Relaxed structures: Pnma SrNbO3(010) on P4/nmm InBi(001)

4 cells of SrNbO3(010) on 5 of InBi(001), with [001] along [120]; the film is strained by −4.1% and −4.3% in the plane and +3.7% along its normal. The learned potential PET-MAD placed the film on the substrate, for up to three pairs of terminations. DFT then relaxed up to 6 Å on each side of the interface, with the rest of the substrate held and the rest of the film rigid, and the same atoms of each slab alone.

The interface (30 Bi, 30 In, 24 Nb, 72 O and 24 Sr atoms), relaxed in r2SCAN+rVV10:
180
Lattice="4.8673 9.7347 0 -9.7347 4.8673 0 0 0 40.32" pbc="T T F"
Bi -4.854 2.441 6.744
Bi 0.013 2.441 6.744
Bi -4.854 7.308 6.744
Bi 0.013 7.308 6.744
Bi -4.854 12.176 6.744
In 0.003 0.005 8.533
In -2.421 2.437 8.531
In -4.865 4.872 8.533
In 0.002 4.872 8.533
In -7.288 7.305 8.531
In -2.421 7.305 8.531
In 2.447 7.305 8.531
In -4.865 9.74 8.533
In 0.002 9.74 8.533
In -2.421 12.172 8.531
Bi -7.302 4.871 10.416
Bi -2.435 4.871 10.416
Bi 2.433 4.871 10.416
Bi -2.435 9.739 10.416
Bi 2.433 9.738 10.416
Bi -4.867 2.434 11.74
Bi 0 2.434 11.74
Bi -4.867 7.301 11.74
Bi 0 7.301 11.74
Bi -4.867 12.168 11.74
In 0 0 13.637
In -2.434 2.434 13.637
In -4.867 4.867 13.637
In 0 4.867 13.637
In -7.301 7.301 13.637
In -2.434 7.301 13.637
In 2.434 7.301 13.637
In -4.867 9.735 13.637
In 0 9.735 13.637
In -2.434 12.168 13.637
Bi -7.301 4.867 15.534
Bi -2.434 4.867 15.534
Bi 2.434 4.867 15.534
Bi -2.434 9.735 15.534
Bi 2.434 9.735 15.534
Bi -0.131 12.012 16.756
Bi -4.84 7.199 16.952
Bi -5.214 12.084 17.352
Bi -0.893 2.707 17.586
Bi 0.883 7.074 17.581
In -7.663 7.192 18.031
In -2.036 7.495 18.007
In -2.485 12.252 18.584
In -4.764 4.705 18.677
In 0.318 9.802 18.676
In -0.124 0.065 18.811
In -4.776 9.487 18.96
In 0.035 4.925 19.559
In -2.665 3.275 20.097
In 2.789 6.823 20.098
Bi -7.276 4.946 20.314
Bi -2.152 9.879 20.339
Bi 2.481 9.959 20.66
Bi -7.182 8.58 20.793
Bi -2.313 6.393 20.864
Nb 3.047 8.16 23.02
Nb -2.885 1.891 23.059
O 0.106 11.034 23.128
O -4.802 13.603 23.09
O -1 2.5 23.176
Nb -7.809 4.428 23.166
O 1.164 7.586 23.165
Nb -1.758 10.484 23.195
Nb 0.778 3.223 23.294
O -3.453 3.76 23.259
O -5.879 4.978 23.325
O 0.11 5.037 23.307
Nb -4.073 5.629 23.265
Nb -0.604 6.825 23.253
O -4.764 7.466 23.281
Nb -5.478 9.294 23.263
O -3.688 9.969 23.317
O -6.134 11.158 23.279
O -2.338 12.323 23.277
O -8.282 6.276 23.35
O -1.294 8.635 23.43
O 2.537 9.888 23.846
O -2.342 6.213 24.011
O -7.192 8.681 23.999
Sr -5.348 3.162 25.095
Sr -4.224 11.767 25.099
Sr -0.48 0.754 25.206
Sr 1.91 5.76 25.233
Sr -6.554 6.739 25.242
Sr 0.645 9.29 25.188
O -2.983 2.096 25.337
Sr -1.73 4.298 25.258
O -7.828 4.389 25.295
O 3.163 7.952 25.348
Sr -3.007 8.155 25.255
O -1.747 10.527 25.315
O 0.531 3.122 25.352
O -4.299 5.522 25.366
O -0.33 6.911 25.377
O -5.233 9.39 25.365
Nb -2.963 1.978 27.338
O -2.473 6.633 27.31
O -5.168 7.326 27.347
Nb 3.144 8.068 27.341
O -7.343 9.073 27.305
O 2.11 9.753 27.315
O -0.056 11.528 27.339
O -2.783 12.178 27.347
O -4.917 13.963 27.346
O -1.004 2.187 27.428
Nb 0.7 3.193 27.363
O -3.153 3.935 27.447
Nb -7.819 4.394 27.353
O -5.867 4.61 27.418
O -0.303 4.892 27.372
Nb -4.169 5.621 27.368
O -8.024 6.363 27.388
Nb -0.513 6.85 27.362
O -0.74 8.815 27.403
Nb -5.382 9.288 27.365
Nb -1.741 10.516 27.36
O -5.592 11.248 27.439
O 1.447 7.073 27.471
O -3.42 9.492 27.46
Sr -0.483 0.748 29.428
Sr -5.351 3.181 29.428
Sr -1.701 4.387 29.427
Sr 1.95 5.615 29.428
Sr -6.568 6.821 29.427
Sr -2.917 8.049 29.428
Sr 0.733 9.255 29.427
Sr -4.134 11.688 29.427
O -2.986 1.936 29.452
O 0.721 3.244 29.453
O -7.853 4.37 29.452
O -4.146 5.677 29.453
O -0.552 6.803 29.452
O 3.155 8.111 29.453
O -5.419 9.237 29.452
O -1.712 10.545 29.453
O -0.981 2.146 31.496
O -3.118 3.953 31.498
O -5.848 4.58 31.496
O -7.985 6.386 31.498
O 1.453 7.014 31.496
O -0.684 8.82 31.498
O -3.414 9.447 31.496
O -5.552 11.254 31.498
Nb -2.954 1.979 31.552
Nb 0.7 3.198 31.553
Nb -7.821 4.412 31.552
O -0.355 4.873 31.572
Nb -4.167 5.631 31.553
O -2.495 6.688 31.579
Nb -0.52 6.846 31.552
O -5.222 7.307 31.572
Nb 3.134 8.065 31.553
O -7.362 9.122 31.579
Nb -5.387 9.28 31.552
O 2.079 9.741 31.572
Nb -1.734 10.499 31.553
O -0.062 11.556 31.579
O -2.788 12.174 31.572
O -4.929 13.989 31.579
Sr -0.542 0.788 33.596
O -2.921 2.011 33.616
O 0.686 3.141 33.618
Sr -5.409 3.222 33.596
O -7.788 4.445 33.616
Sr -1.766 4.423 33.593
O -4.181 5.574 33.618
Sr 1.892 5.655 33.596
Sr -6.633 6.856 33.593
O -0.487 6.878 33.616
O 3.12 8.008 33.618
Sr -2.975 8.089 33.596
O -5.355 9.312 33.616
Sr 0.668 9.29 33.593
O -1.747 10.442 33.618
Sr -4.2 11.724 33.593

The strained slab of Pnma SrNbO3(010) alone (24 Nb, 72 O and 24 Sr atoms), relaxed in r2SCAN+rVV10:
120
Lattice="4.8673 9.7347 0 -9.7347 4.8673 0 0 0 24" pbc="T T F"
O -1.233 2.874 6.804
O -3.864 3.697 6.812
O 0.371 5.108 6.841
O -6.1 5.308 6.803
O -2.255 5.942 6.841
O -8.731 6.131 6.812
O -4.497 7.541 6.842
O 1.201 7.742 6.803
O -7.123 8.376 6.84
O -1.429 8.564 6.812
O 2.804 9.976 6.841
O -3.667 10.176 6.803
O 0.178 10.809 6.84
O -6.296 10.998 6.813
O -2.064 12.409 6.842
O -4.689 13.243 6.84
Nb -2.958 1.974 6.892
Nb 0.689 3.184 6.892
Nb -7.825 4.407 6.892
Nb -4.179 5.618 6.892
Nb -0.524 6.841 6.892
Nb 3.122 8.052 6.892
Nb -5.392 9.275 6.892
Nb -1.745 10.485 6.892
Sr -0.523 0.75 8.816
Sr -5.39 3.183 8.816
Sr -1.739 4.403 8.816
Sr 1.911 5.617 8.816
Sr -6.606 6.836 8.816
Sr -2.957 8.051 8.816
Sr 0.695 9.27 8.816
Sr -4.173 11.704 8.815
O -2.935 1.989 8.881
O 0.685 3.157 8.881
O -7.803 4.423 8.881
O -4.183 5.59 8.881
O -0.501 6.856 8.881
O 3.118 8.024 8.881
O -5.369 9.29 8.881
O -1.749 10.457 8.881
O -0.309 4.871 10.914
O -2.474 6.625 10.91
O -5.176 7.305 10.914
O -7.342 9.059 10.91
O 2.124 9.739 10.914
O -0.041 11.493 10.91
O -2.743 12.172 10.914
O -4.908 13.927 10.91
Nb -2.95 1.96 10.959
O -0.991 2.174 10.971
Nb 0.704 3.182 10.96
O -3.158 3.921 10.966
Nb -7.817 4.394 10.959
O -5.858 4.608 10.971
Nb -4.163 5.616 10.96
O -8.026 6.355 10.966
Nb -0.516 6.828 10.959
O 1.443 7.041 10.971
Nb 3.138 8.05 10.96
O -0.725 8.789 10.966
Nb -5.384 9.261 10.959
O -3.424 9.475 10.971
Nb -1.73 10.483 10.96
O -5.592 11.223 10.966
Sr -0.484 0.734 13.012
O -2.986 1.923 13.036
Sr -5.351 3.168 13.012
O 0.721 3.231 13.037
O -7.854 4.356 13.036
Sr -1.702 4.374 13.011
Sr 1.949 5.602 13.012
O -4.147 5.664 13.037
Sr -6.569 6.808 13.011
O -0.553 6.79 13.036
Sr -2.918 8.035 13.012
O 3.154 8.098 13.037
O -5.42 9.224 13.036
Sr 0.732 9.241 13.011
O -1.713 10.532 13.037
Sr -4.135 11.675 13.011
Nb -2.954 1.965 15.136
O -0.981 2.133 15.08
Nb 0.699 3.185 15.138
O -3.119 3.94 15.082
Nb -7.822 4.399 15.136
O -5.849 4.567 15.08
Nb -4.168 5.618 15.138
O -7.986 6.373 15.082
Nb -0.521 6.833 15.136
O 1.452 7 15.08
Nb 3.133 8.052 15.138
O -0.685 8.807 15.082
Nb -5.388 9.266 15.136
O -3.415 9.434 15.08
Nb -1.735 10.486 15.138
O -5.552 11.241 15.082
O -0.355 4.86 15.156
O -2.496 6.675 15.163
O -5.223 7.294 15.156
O -7.363 9.109 15.163
O 2.078 9.727 15.156
O -0.062 11.543 15.163
O -2.789 12.161 15.156
O -4.929 13.976 15.163
Sr -0.542 0.775 17.18
O -2.922 1.998 17.2
O 0.686 3.128 17.202
Sr -5.41 3.208 17.18
O -7.789 4.432 17.2
Sr -1.767 4.41 17.177
O -4.182 5.561 17.202
Sr 1.891 5.642 17.18
Sr -6.634 6.843 17.177
O -0.488 6.865 17.2
O 3.119 7.995 17.202
Sr -2.976 8.076 17.18
O -5.355 9.299 17.2
Sr 0.667 9.277 17.177
O -1.748 10.429 17.202
Sr -4.2 11.71 17.177

The interface (30 Bi, 30 In, 24 Nb, 72 O and 24 Sr atoms), relaxed in r2SCAN+rVV10:
180
Lattice="4.8673 9.7347 0 -9.7347 4.8673 0 0 0 40.32" pbc="T T F"
Bi -4.854 2.441 6.546
Bi 0.013 2.441 6.546
Bi -4.854 7.308 6.546
Bi 0.013 7.308 6.546
Bi -4.854 12.176 6.546
In 0.003 0.005 8.336
In -2.421 2.437 8.333
In -4.865 4.872 8.336
In 0.002 4.872 8.336
In -7.288 7.305 8.333
In -2.421 7.305 8.333
In 2.447 7.305 8.333
In -4.865 9.74 8.336
In 0.002 9.74 8.336
In -2.421 12.172 8.333
Bi -7.302 4.871 10.218
Bi -2.435 4.871 10.218
Bi 2.433 4.871 10.218
Bi -2.435 9.739 10.218
Bi 2.433 9.738 10.218
Bi -4.867 2.434 11.542
Bi 0 2.434 11.542
Bi -4.867 7.301 11.542
Bi 0 7.301 11.542
Bi -4.867 12.168 11.542
In 0 0 13.439
In -2.434 2.434 13.439
In -4.867 4.867 13.439
In 0 4.867 13.439
In -7.301 7.301 13.439
In -2.434 7.301 13.439
In 2.434 7.301 13.439
In -4.867 9.735 13.439
In 0 9.735 13.439
In -2.434 12.168 13.439
Bi -7.301 4.867 15.336
Bi -2.434 4.867 15.336
Bi 2.434 4.867 15.336
Bi -2.434 9.735 15.336
Bi 2.434 9.735 15.336
Bi 0.071 2.481 16.749
Bi -4.905 2.49 16.756
Bi -0.041 7.277 16.766
Bi -4.834 12.11 16.76
Bi -4.866 7.292 16.931
In -2.421 2.382 18.466
In 2.436 7.372 18.51
In 0.058 9.749 18.498
In 4.798 9.739 18.474
In 0.013 4.871 18.614
In -2.437 12.153 18.615
In -4.937 4.828 18.704
In -2.398 7.228 18.69
In -7.331 7.363 18.704
In -4.797 9.759 18.692
Bi -2.425 4.697 20.4
Bi -7.486 4.853 20.4
Bi 2.448 5.034 20.42
Bi -2.273 9.715 20.421
Bi 2.437 9.773 20.455
Sr 1.253 7.21 23.094
Sr -4.86 13.468 23.103
Sr -1.363 2.499 23.15
Sr -0.123 10.841 23.154
Sr -5.984 4.819 23.341
Sr -2.478 6.228 23.339
Sr -7.417 8.309 23.328
Sr -3.904 9.767 23.323
O -4.94 7.249 23.434
O -3.819 3.47 23.483
O -0.072 4.794 23.475
O -8.763 6.189 23.484
O -1.033 8.369 23.501
O -6.003 11.188 23.503
O -2.521 12.118 23.474
O 2.329 9.592 23.554
Nb -3.719 3.587 25.428
O -1.761 3.801 25.445
Nb -0.062 4.844 25.408
O -3.926 5.566 25.444
O 1.618 5.905 25.379
Nb -8.627 6.052 25.428
O -6.65 6.267 25.44
Nb -4.935 7.28 25.421
O -3.225 8.298 25.379
Nb -1.246 8.487 25.428
O -5.956 8.991 25.38
O -1.462 10.45 25.428
Nb -6.155 10.968 25.429
Nb -2.504 12.142 25.405
O -3.564 13.829 25.394
O -0.859 1.045 25.5
O -5.707 3.457 25.515
O -1.118 6.503 25.526
Nb 2.365 9.704 25.453
O 1.298 11.361 25.494
O 0.969 3.169 25.565
O 3.398 8.046 25.635
O 0.693 8.684 25.642
O -4.174 11.107 25.575
O -3.726 3.6 27.547
O -8.597 6.007 27.547
O -4.919 7.311 27.532
Sr -0.065 10.898 27.549
Sr -1.264 2.419 27.558
Sr -6.136 4.845 27.553
O -0.046 4.875 27.553
Sr -2.496 6.036 27.555
Sr 1.182 7.24 27.565
Sr -7.336 8.476 27.555
O -1.342 8.472 27.552
Sr -3.694 9.687 27.558
O 2.391 9.774 27.587
O -6.192 10.86 27.551
O -2.48 12.177 27.553
Sr -4.887 13.345 27.57
O 0.957 3.154 29.605
Nb -3.722 3.621 29.629
O -1.757 3.817 29.603
Nb -0.066 4.843 29.631
O -3.911 5.588 29.605
Nb -8.589 6.054 29.629
O -6.624 6.25 29.603
Nb -4.933 7.276 29.631
O 3.39 8.022 29.605
Nb -1.288 8.488 29.629
O 0.677 8.684 29.603
Nb 2.368 9.71 29.631
O -1.477 10.455 29.605
Nb -6.155 10.922 29.629
O -4.19 11.118 29.603
Nb -2.499 12.144 29.631
O -0.82 1.008 29.687
O -5.687 3.441 29.687
O 1.614 5.875 29.687
O -1.099 6.524 29.68
O -3.254 8.309 29.687
O -5.967 8.958 29.68
O 1.334 11.392 29.68
O -3.533 13.825 29.68
O -3.707 3.657 31.713
O -0.09 4.804 31.714
O -8.574 6.091 31.713
O -4.958 7.238 31.714
O -1.273 8.524 31.713
O 2.343 9.671 31.714
O -6.141 10.958 31.713
O -2.524 12.105 31.714
Sr -1.32 2.416 31.788
Sr -6.188 4.849 31.788
Sr -2.526 6.075 31.784
Sr 1.113 7.283 31.788
Sr -7.393 8.509 31.784
Sr -3.754 9.717 31.788
Sr -0.092 10.942 31.784
Sr -4.96 13.376 31.784
O -0.76 0.802 33.737
O -3.333 1.738 33.727
O -5.628 3.235 33.737
Nb -3.732 3.64 33.711
O -8.2 4.172 33.727
Nb -0.086 4.847 33.713
O 1.673 5.669 33.737
Nb -8.599 6.074 33.711
O -0.899 6.605 33.727
Nb -4.953 7.28 33.713
O -3.194 8.103 33.737
Nb -1.298 8.508 33.711
O -5.766 9.039 33.727
Nb 2.348 9.714 33.713
Nb -6.166 10.941 33.711
Nb -2.519 12.148 33.713
O 0.745 3.098 33.783
O -1.835 4.023 33.788
O -4.122 5.531 33.783
O -6.702 6.457 33.788
O 3.179 7.965 33.783
O 0.599 8.89 33.788
O -1.689 10.399 33.783
O -4.268 11.324 33.788

The strained slab of Pnma SrNbO3(010) alone (24 Nb, 72 O and 24 Sr atoms), relaxed in r2SCAN+rVV10:
120
Lattice="4.8673 9.7347 0 -9.7347 4.8673 0 0 0 24" pbc="T T F"
Sr -1.286 2.423 6.809
O -3.689 3.641 6.836
O -0.069 4.809 6.836
Sr -6.152 4.856 6.809
O -8.557 6.074 6.836
Sr -2.509 6.055 6.809
O -4.937 7.243 6.836
Sr 1.148 7.29 6.809
Sr -7.377 8.488 6.809
O -1.256 8.508 6.836
Sr -3.72 9.724 6.809
O 2.364 9.677 6.836
O -6.124 10.942 6.836
Sr -0.076 10.922 6.809
O -2.503 12.11 6.836
Sr -4.943 13.356 6.809
O -0.816 1.021 8.857
O 0.986 3.159 8.901
O -5.683 3.455 8.857
Nb -3.712 3.62 8.863
O -1.74 3.794 8.905
Nb -0.059 4.84 8.863
O -3.882 5.593 8.901
O 1.618 5.889 8.858
Nb -8.579 6.054 8.863
O -6.608 6.228 8.905
O -1.109 6.517 8.862
Nb -4.927 7.274 8.863
O 3.419 8.027 8.901
O -3.249 8.322 8.857
Nb -1.278 8.488 8.863
O 0.693 8.662 8.905
O -5.976 8.951 8.861
Nb 2.374 9.708 8.863
O -1.448 10.46 8.901
Nb -6.146 10.921 8.863
O -4.174 11.096 8.905
O 1.325 11.384 8.861
Nb -2.493 12.141 8.863
O -3.543 13.818 8.862
Sr -1.259 2.398 10.984
O -3.734 3.592 10.973
Sr -6.126 4.832 10.984
O -0.044 4.873 10.973
O -8.601 6.026 10.973
Sr -2.476 6.042 10.983
O -4.911 7.307 10.973
Sr 1.175 7.266 10.984
Sr -7.344 8.476 10.983
O -1.3 8.46 10.973
Sr -3.692 9.699 10.984
O 2.39 9.741 10.973
O -6.168 10.893 10.973
Sr -0.043 10.909 10.983
O -2.478 12.174 10.973
Sr -4.91 13.343 10.983
O 0.963 3.155 13.024
Nb -3.716 3.622 13.047
O -1.75 3.818 13.022
Nb -0.06 4.843 13.049
O -3.905 5.589 13.024
Nb -8.583 6.055 13.047
O -6.618 6.251 13.022
Nb -4.927 7.277 13.049
O 3.396 8.022 13.024
Nb -1.282 8.489 13.047
O 0.683 8.685 13.022
Nb 2.374 9.711 13.049
O -1.471 10.456 13.024
Nb -6.149 10.922 13.047
O -4.184 11.119 13.022
Nb -2.493 12.145 13.049
O -0.814 1.008 13.105
O -5.681 3.442 13.105
O 1.62 5.876 13.105
O -1.093 6.525 13.099
O -3.248 8.309 13.105
O -5.96 8.959 13.099
O 1.34 11.392 13.099
O -3.527 13.826 13.099
O -3.701 3.658 15.131
O -0.084 4.805 15.133
O -8.568 6.091 15.131
O -4.951 7.239 15.133
O -1.267 8.525 15.131
O 2.35 9.672 15.133
O -6.134 10.959 15.131
O -2.518 12.106 15.133
Sr -1.314 2.416 15.207
Sr -6.181 4.85 15.207
Sr -2.52 6.076 15.203
Sr 1.119 7.284 15.207
Sr -7.387 8.509 15.203
Sr -3.748 9.717 15.207
Sr -0.086 10.943 15.203
Sr -4.953 13.377 15.203
O -3.326 1.739 17.146
Nb -3.726 3.641 17.13
O -8.194 4.172 17.146
Nb -0.08 4.848 17.131
Nb -8.593 6.075 17.13
O -0.893 6.606 17.146
Nb -4.947 7.281 17.131
Nb -1.292 8.508 17.13
O -5.76 9.04 17.146
Nb 2.354 9.715 17.131
Nb -6.159 10.942 17.13
Nb -2.513 12.149 17.131
O -0.754 0.802 17.156
O 0.751 3.099 17.201
O -5.621 3.236 17.156
O -1.828 4.024 17.206
O -4.116 5.532 17.201
O 1.68 5.67 17.156
O -6.696 6.458 17.206
O 3.185 7.966 17.201
O -3.188 8.104 17.156
O 0.605 8.891 17.206
O -1.683 10.399 17.201
O -4.262 11.325 17.206
